Relaxed structures: P6422 TaSi2(0001) on Fm-3m Al(111)

1 cell of TaSi2(0001) on 3 of Al(111), with [2-1-10] along [1-21]; the film is strained by +2.2% and +2.2% in the plane and −0.7% along its normal. The learned potential PET-MAD placed the film on the substrate, for up to three pairs of terminations. DFT then relaxed up to 6 Å on each side of the interface, with the rest of the substrate held and the rest of the film rigid, and the same atoms of each slab alone.

The interface (18 Al, 12 Si and 6 Ta atoms), relaxed in r2SCAN+rVV10:
36
Lattice="0 4.8717 0 -4.219 -2.4359 0 0 0 38.4" pbc="T T F"
Al -1.408 0.803 6.957
Al -2.814 3.239 6.957
Al -0.002 3.239 6.957
Al -4.217 -0.816 9.276
Al -2.811 1.62 9.276
Al -1.405 4.056 9.276
Al -2.813 0 11.572
Al 0 0 11.572
Al -1.406 2.436 11.572
Al -2.813 -1.624 13.868
Al -1.406 0.812 13.868
Al 0 3.248 13.868
Al -2.817 1.618 16.186
Al -0.01 1.626 16.191
Al -1.425 4.048 16.182
Al -2.796 0.002 18.481
Al -0.017 0.026 18.486
Al -1.384 2.422 18.481
Si -2.827 3.224 20.645
Si -0.017 3.296 20.647
Ta -1.441 0.814 20.756
Ta -3.552 -0.406 22.849
Si -2.093 2.105 22.863
Si -0.783 4.39 22.862
Si -2.102 -0.471 25.023
Ta -3.547 2.029 25.017
Si -0.773 2.094 25.023
Ta -1.438 0.81 27.196
Si -2.785 3.246 27.191
Si -0.091 3.249 27.19
Ta -3.547 -0.407 29.348
Si -2.102 2.087 29.344
Si -0.769 4.407 29.342
Ta -3.545 2.031 31.409
Si -2.075 -0.372 31.522
Si -0.801 2.006 31.528

The strained slab of P6422 TaSi2(0001) alone (12 Si and 6 Ta atoms), relaxed in r2SCAN+rVV10:
18
Lattice="0 4.8717 0 -4.219 -2.4359 0 0 0 24" pbc="T T F"
Si -2.94 -1.682 6.484
Si -4.129 0.844 6.485
Ta -1.425 0.8 6.653
Si -2.078 2.106 8.709
Si -0.776 4.362 8.709
Ta -3.537 -0.42 8.754
Si -2.08 -0.476 10.9
Ta -3.536 2.017 10.895
Si -0.774 2.073 10.9
Ta -1.427 0.798 13.082
Si -2.774 3.234 13.078
Si -0.08 3.236 13.076
Ta -3.536 -0.419 15.235
Si -2.091 2.074 15.231
Si -0.759 4.395 15.229
Ta -3.534 2.019 17.295
Si -2.064 -0.384 17.409
Si -0.79 1.994 17.415
